Relaxed surfaces of BiTaMg2O6 (R3)

Miller indices refer to the conventional cell with roughly a = 5.4 Å, c = 14.2 Å. A slab's termination, or an adsorbate's site, needn't be the most stable one. Unless it was free, the lattice is the bulk crystal's, which may come from another functional.

A (01-12) slab (3 Bi, 6 Mg, 18 O and 3 Ta atoms), relaxed in r2SCAN with the first 10 atoms held:
30
Lattice="5.4396 0 0 0 5.5944 0 0 0 25.1637" pbc="T T F"
O 3.731 2.605 11.348
O 4.453 5.255 11.557
Ta 0 3.462 11.729
Mg 2.72 0.698 11.751
O 1.488 4.767 12.276
O 0.999 1.914 12.366
Mg 0 0.287 13.37
Bi 2.72 3.332 13.538
O 4.938 3.808 13.689
O 3.43 0.931 13.815
O 1.739 2.256 7.591
O 1.171 5.064 7.606
O 4.328 1.657 7.947
Mg 0.089 3.313 7.9
Ta 2.604 0.665 7.959
O 3.864 4.552 8.513
Mg 2.707 3.123 9.508
Bi 5.309 0.284 9.553
O 2.373 0.932 9.781
O 0.727 3.566 9.895
O 1.071 5.541 15.088
O 1.758 2.611 15.35
Ta 2.685 0.759 15.629
Mg 5.388 3.614 15.716
O 3.62 4.793 16.298
O 4.268 1.948 16.383
Mg 2.472 3.285 17.077
O 1.937 1.301 17.514
O 0.748 4.202 17.506
Bi 0.006 0.532 17.812

A (0001) slab (3 Bi, 6 Mg, 18 O and 3 Ta atoms), relaxed in r2SCAN with the first 12 atoms held:
30
Lattice="5.4396 0 0 -2.7198 4.7108 0 0 0 28.2202" pbc="T T F"
Mg 0 0 11.511
Mg 0 3.141 12.08
O 3.719 0.174 12.863
O 1.011 1.404 12.863
O 3.43 3.134 12.863
Ta 2.72 1.57 13.787
Bi 0 0 14.694
O 2.218 0.142 15.173
O 4.208 1.85 15.173
O 1.734 2.719 15.173
Mg 0 3.141 16.141
Mg 2.72 1.57 16.709
O 0.947 1.689 8.292
O -1.731 3.046 8.292
O 0.784 4.687 8.292
Mg 0 0 8.615
Ta 0 3.141 9.083
Bi 2.72 1.57 9.829
O -0.467 1.664 10.499
O 1.512 3.475 10.499
O -1.046 4.283 10.499
O 0.737 1.551 17.594
O -1.745 3.297 17.594
O 1.008 4.574 17.594
Ta 0 0 18.572
Bi 0 3.141 19.25
O 1.514 0.221 19.884
O 4.491 1.201 19.884
O 2.154 3.289 19.884
Mg 2.72 1.57 20.261

A (10-14) slab (4 Bi, 8 Mg, 24 O and 4 Ta atoms), relaxed in r2SCAN with the first 17 atoms held:
40
Lattice="5.4396 0 0 0 7.803 0 0 0 26.1395" pbc="T T F"
O 0.71 0.238 11.343
O 4.938 4.017 11.259
Ta 0 2.045 11.527
Mg 0 5.969 11.496
Bi 2.72 3.847 11.729
Mg 2.72 7.571 11.97
O 3.731 1.631 12.37
O 1.734 5.735 12.525
O 4.208 6.434 13.04
O 0.999 2.621 13.099
O 2.218 0.006 14.054
O 3.43 4.03 14.138
Mg 2.72 1.958 14.291
Ta 2.72 5.837 14.322
Bi 0 7.639 14.524
Mg 0 3.56 14.765
O 1.011 5.423 15.165
O 4.042 6.494 7.391
O 2.174 0.244 8.47
O 3.335 4.16 8.671
Ta 2.871 6.032 8.711
Bi 0.057 7.777 8.818
Mg 2.755 2.127 8.926
O 0.932 5.647 9.179
Mg 5.28 3.883 9.314
O 4.503 1.908 9.644
O 1.375 2.692 10.121
O 3.781 6.581 10.263
O 4.539 1.741 15.111
O 3.719 6.369 15.874
O 1.545 2.621 15.973
O 0.611 7.78 16.698
O 4.688 3.728 16.837
Mg 0.016 5.609 16.917
Ta 5.21 1.785 17.136
Mg 2.447 7.269 17.325
O 3.626 1.007 17.739
Bi 2.418 3.476 17.839
O 1.704 5.499 17.903
O 0.747 2.202 18.64

A (01-15) slab (10 Bi, 20 Mg, 60 O and 10 Ta atoms), relaxed in r2SCAN with the first 38 atoms held:
100
Lattice="9.5118 0 0 -3.1108 10.4249 0 0 0 26.864" pbc="T T F"
O 0.899 4.902 11.346
O -0.656 10.115 11.346
Ta 3.771 1.125 11.432
Ta 2.216 6.338 11.432
Mg 0.348 0.104 11.557
Mg -1.207 5.316 11.557
O 5.112 2.555 12.043
O 3.557 7.767 12.043
O 0.149 2.142 12.236
O -1.406 7.354 12.236
O 3.547 5.182 12.485
O 1.992 10.395 12.485
Mg 5.436 4.46 12.662
Mg 3.88 9.673 12.662
Bi 2.139 3.477 13.012
Bi 0.584 8.689 13.012
O 7.541 4.034 13.114
O 5.986 9.246 13.114
O 3.124 1.456 13.352
O 1.568 6.668 13.352
O 7.3 1.136 13.739
O 5.745 6.348 13.739
Ta 8.617 2.571 13.825
Ta 7.062 7.784 13.825
Mg 5.194 1.55 13.95
Mg 3.639 6.762 13.95
O 0.446 4.001 14.436
O -1.109 9.213 14.436
O 4.995 3.588 14.628
O 3.44 8.8 14.628
O 0.437 1.416 14.878
O -1.119 6.628 14.878
Mg 2.325 0.694 15.055
Mg 0.769 5.906 15.055
Bi 6.985 4.923 15.404
Bi 5.43 10.135 15.404
O 4.431 0.267 15.507
O 2.875 5.48 15.507
O 7.582 4.567 7.2
Bi 0.432 5.787 7.685
Bi 1.954 0.628 7.791
O 3.425 2.081 7.885
O 1.87 7.314 7.877
Mg 5.288 1.693 8.242
Mg 3.699 6.934 8.253
O 7.184 1.083 8.378
O 5.567 6.324 8.46
O 1.489 4.243 8.587
O -0.111 9.461 8.566
Ta 6.943 5.006 8.79
O 3.949 8.776 8.906
O 5.567 3.467 9.083
Mg 1.752 8.951 9.139
Mg 3.361 3.749 9.191
O -1.125 6.389 9.239
Ta 5.16 10.211 9.235
O 0.391 1.144 9.312
O 6.645 9.004 9.786
O 4.878 0.657 9.91
O 3.396 5.885 9.936
O 8.238 3.862 9.973
Mg -0.941 8.34 10.045
Mg 0.626 3.157 10.077
Bi 6.795 2.35 10.658
O 2.673 2.595 10.735
Bi 5.341 7.119 10.697
O 1.115 7.798 10.723
O 7.863 0.092 11.004
O 6.335 5.257 11.019
O 7.95 2.905 15.713
O 6.385 8.097 15.78
O 2.653 2.575 16.14
O 0.999 7.896 16.071
Ta 3.877 4.105 16.202
Ta 2.334 9.16 16.216
Mg 0.574 3.012 16.296
Mg -1.05 8.179 16.31
O 5.341 5.383 16.788
O 6.987 0.275 16.891
O 0.268 4.929 16.935
O -1.279 10.173 16.99
Mg 7.296 2.257 17.427
O 3.652 7.947 17.368
O 5.301 2.704 17.539
Mg 5.749 7.322 17.657
O -0.178 1.791 17.82
Bi 3.852 1.128 17.884
O -1.687 6.982 17.851
O 3.335 4.388 18.126
O 1.914 9.75 18.165
Ta 0.706 0.263 18.425
Ta -0.768 5.423 18.405
Mg 3.908 9.562 18.484
O 7.424 4.057 18.611
Mg 5.462 4.489 18.606
Bi 2.919 6.332 18.821
O 5.811 9.351 18.785
O 4.937 6.292 19.292
O 1.926 0.735 19.648
O 0.388 5.706 19.737

A (02-21) slab (10 Bi, 20 Mg, 60 O and 10 Ta atoms), relaxed in r2SCAN with the first 36 atoms held:
100
Lattice="9.7775 0 0 3.0262 10.4498 0 0 0 26.5653" pbc="T T F"
O 0.496 0.883 11.238
O 2.009 6.108 11.238
Bi 4.976 1.39 11.516
O 6.349 4.347 11.456
Bi 6.49 6.615 11.516
O 7.862 9.571 11.456
Ta 8.501 0.37 12.139
O 8.076 2.272 12.149
O 1.181 3.772 12.094
Ta 10.015 5.594 12.139
O 9.589 7.497 12.149
O 2.695 8.997 12.094
Mg 3.005 4.793 12.627
Mg 4.518 10.018 12.627
O 2.792 1.284 12.765
O 4.305 6.509 12.765
Mg 6.851 3.679 13.306
Mg 8.364 8.904 13.306
O 8.638 4.953 13.361
O 10.151 10.178 13.361
O 5.385 2.299 13.56
O 6.898 7.524 13.56
O 9.725 0.537 13.779
Bi 9.865 2.806 13.838
O 11.238 5.762 13.779
Bi 11.378 8.031 13.838
O 6.07 5.188 14.417
O 7.583 10.413 14.417
Ta 3.613 1.785 14.461
O 3.187 3.688 14.471
Ta 5.126 7.01 14.461
O 4.7 8.913 14.471
Mg 6.381 0.984 14.95
Mg 7.894 6.209 14.95
O 7.681 2.699 15.087
O 9.194 7.924 15.087
O 1.341 2.156 6.941
O 9.616 4.893 7.621
Ta 9.963 3.112 8.005
Mg 2.887 2.292 8.224
O 4.099 3.758 8.198
O 5.513 9.28 8.217
O 8.512 2.14 8.709
Mg 5.154 7.403 8.731
Mg 8.4 6.019 8.823
O 8.511 10.049 8.834
O 6.78 4.82 8.883
Mg 6.98 0.91 8.968
Bi 1.813 6.151 9.016
O 9.944 7.325 9.111
O 3.158 7.935 9.127
O 1.42 3.208 9.365
O 7.124 7.592 9.366
Bi 3.716 10.062 9.366
Ta 6.894 9.554 9.592
O 3.124 0.95 9.744
Ta 5.157 4.167 9.661
O 6.067 2.375 9.788
O 4.673 6.065 10.066
Mg 7.813 3.444 10.399
Mg 9.57 8.667 10.456
O 10.72 10.29 10.464
O 9.023 5.088 10.578
O 5.098 8.976 10.83
Mg 2.015 2.327 11.073
O 3.832 3.427 11.099
Mg 3.524 7.456 11.155
O 2.174 1.147 15.618
O 3.659 6.319 15.62
Mg 3.444 10.229 15.6
Mg 1.901 5.053 15.656
O 11.685 8.825 15.843
O 10.253 3.587 15.891
Bi 4.997 4.282 16.015
O 4.878 2.074 16.079
O 6.261 7.115 16.052
Ta 8.466 3.184 16.841
Bi 6.2 9.838 16.804
O 9.419 1.221 16.944
O 7.846 4.98 16.863
Ta 9.881 8.284 16.889
O 10.88 6.371 17.056
Mg 3.069 7.761 17.129
O 9.593 10.235 17.078
Mg 1.636 2.269 17.316
O 4.254 9.312 17.255
O 2.883 4.063 17.357
Mg 6.813 6.487 17.739
O 7.108 2.356 17.906
O 8.469 7.607 17.924
O 3.177 1.045 18.119
Mg 5.028 1.789 18.068
O 11.291 8.561 18.331
Bi 8.246 0.295 18.436
O 9.852 3.501 18.379
O 4.962 5.98 18.459
Ta 3.727 4.659 18.934
Bi 10.121 5.521 18.894
O 4.652 3.197 19.448
O 2.23 5.249 19.906

A (10-11) slab (3 Bi, 6 Mg, 18 O and 3 Ta atoms), relaxed in r2SCAN with the first 10 atoms held:
30
Lattice="5.4396 0 0 -2.7198 4.8887 0 0 0 27.6849" pbc="T T F"
Mg 2.72 1.962 11.911
O 4.453 1.181 12.621
O -2.01 3.749 12.97
Mg 0 3.005 13.216
O 1.488 1.46 13.444
Ta 0 0.237 14.154
O 1.011 4.305 14.609
O -0.502 2.009 15.062
Bi 2.72 1.601 15.35
O -1.721 4.7 15.774
Mg 0.139 0.481 7.95
O -1.549 3.78 8.16
O 3.757 0.216 8.443
O 0.894 2.193 8.49
Mg 2.818 1.934 9.022
Ta -0.047 3.678 9.418
O -1.414 2.691 10.418
O 2.26 0.463 10.495
Bi -0.03 0.074 11.045
O 1.23 3.256 11.059
Mg -0.018 3.492 16.456
O 1.806 2.754 16.958
O 3.365 0.448 17.283
Mg 2.541 4.504 17.839
O -1.175 3.046 18.139
Ta 2.572 1.69 18.634
O 0.818 0.96 18.992
O 1.899 3.357 19.425
Bi -0.142 2.707 19.96
O 3.595 1.165 20.069

A (11-20) slab (4 Bi, 8 Mg, 24 O and 4 Ta atoms), relaxed in r2SCAN with the first 15 atoms held:
40
Lattice="5.5944 0 0 0.3053 7.797 0 0 0 25.3021" pbc="T T F"
O 3.503 4.102 10.9
Bi 0.077 0.052 11.402
Ta 3.157 2.142 11.402
Mg 5.576 3.782 11.402
Mg 3.342 6.062 11.402
O 3.271 0.329 12.112
O 1.609 2.779 12.401
O 5.249 5.66 12.413
O 4.462 2.688 12.89
O 2.305 5.868 13.135
O 0.553 0.204 13.62
Mg 0.392 2.164 14.122
Bi 3.026 3.95 14.122
Ta 0.512 6.04 14.122
Mg 2.931 7.681 14.122
O 1.509 5.383 7.2
O 4.274 2.273 7.896
O 1.223 0.364 7.951
Mg 3.176 0.707 8.397
Ta 0.924 6.443 8.499
Bi 3.81 4.178 8.615
Mg 0.473 2.146 8.749
O 4.681 6.956 8.967
O 0.221 4.263 9.35
O 2.227 1.845 9.804
O 1.93 6.475 10.122
O 4.99 1.899 10.503
O 0.704 4.204 14.794
O 4.462 6.569 14.916
O 2.381 1.742 14.981
O 1.77 6.686 15.712
O 5.108 1.829 16.063
O 3.674 3.935 16.441
Ta 3.127 2.005 16.686
Mg 3.603 6.032 16.669
Mg 0.178 3.805 16.772
Bi 0.512 7.658 17.308
O 3.465 0.239 17.419
O 5.401 5.7 17.478
O 1.653 2.628 17.599

A (11-26) slab (6 Bi, 12 Mg, 36 O and 6 Ta atoms), relaxed in r2SCAN with the first 20 atoms held:
60
Lattice="7.803 0 0 -3.792 8.6248 0 0 0 24.6879" pbc="T T F"
O 2.288 2.729 10.976
Mg -1.177 4.629 11.248
Ta 2.701 4.618 11.218
O 0.895 5.35 11.163
O -0.514 8.533 11.17
O 6.392 0.789 11.476
O 4.674 4.231 11.635
Mg 0.425 1.902 11.682
Bi 4.504 1.98 11.91
O 3.299 6.441 11.949
O -1.504 6.207 12.738
O 0.895 0.204 12.926
O -0.514 3.387 12.933
Ta -1.091 8.097 12.981
Mg 2.834 8.107 13.011
O 2.6 4.268 13.239
Mg 4.435 5.381 13.444
O 0.882 7.71 13.398
O 3.299 1.295 13.712
Bi 0.712 5.459 13.672
O 6.899 1.456 7.623
O 5.8 4.439 7.561
O 0.601 5.787 7.661
Bi 0.39 3.337 7.844
O 4.55 6.825 7.821
Ta -1.365 6.219 7.935
O 2.406 2.697 7.992
Mg 2.529 6.369 7.982
Mg 4.185 3.547 8.38
O -0.794 8.011 8.442
Mg 2.596 1.168 9.273
O 2.252 7.828 9.306
Ta 6.462 1.183 9.376
O 3.19 5.048 9.396
O 4.649 1.897 9.507
O -1.321 5.911 9.782
O 0.647 0.768 9.851
O -0.601 3.006 9.955
Mg 0.407 7.171 9.995
Bi 4.46 7.248 10.118
O 6.329 1.12 14.503
O 4.922 3.685 14.457
Mg 2.95 2.936 14.721
Ta -1.188 3.004 14.707
O 3.589 6.615 14.784
O -1.257 7.806 15.109
O 0.952 2.701 15.23
Mg 4.469 0.308 15.292
Bi 0.741 0.436 15.477
O -0.605 4.895 15.488
O 3.725 1.954 16.326
Mg -1.799 6.264 16.267
O 1.697 7.688 16.514
Ta 3.051 6.446 16.605
O -1.163 2.744 16.827
Mg 0.532 3.869 16.759
O 4.688 5.022 17.02
O 2.052 4.915 17.129
O -3.256 7.539 17.21
Bi 4.737 3.067 17.719
